Relaxed structures from a DFT study of gaseous InBr3; name: indium tribromide

They can include metastable forms and fragments. An ion may have rearranged or come apart. Learned potentials proposed many of the starting structures.

The neutral form of InBr3 (3 Br and 1 In atoms, singlet), relaxed in ωB97X-D3(BJ):
4
pbc="F F F"
In -0.002 0 -0.002
Br 0.644 -1.483 -1.799
Br -0.031 2.391 -0.354
Br -0.611 -0.908 2.155

The cation of InBr3 (3 Br and 1 In atoms, charge +1, doublet), relaxed in ωB97X-D3(BJ):
4
pbc="F F F"
In -0.103 -0.163 0.365
Br 0.649 -0.736 -1.932
Br 0.151 1.973 -0.877
Br -0.698 -1.074 2.444

The anion of InBr3 (3 Br and 1 In atoms, charge -1, doublet), relaxed in ωB97X-D3(BJ):
4
pbc="F F F"
In -0.659 -0.044 -0.239
Br 0.958 -1.41 -1.692
Br 0.175 2.384 -0.232
Br -0.474 -0.929 2.164
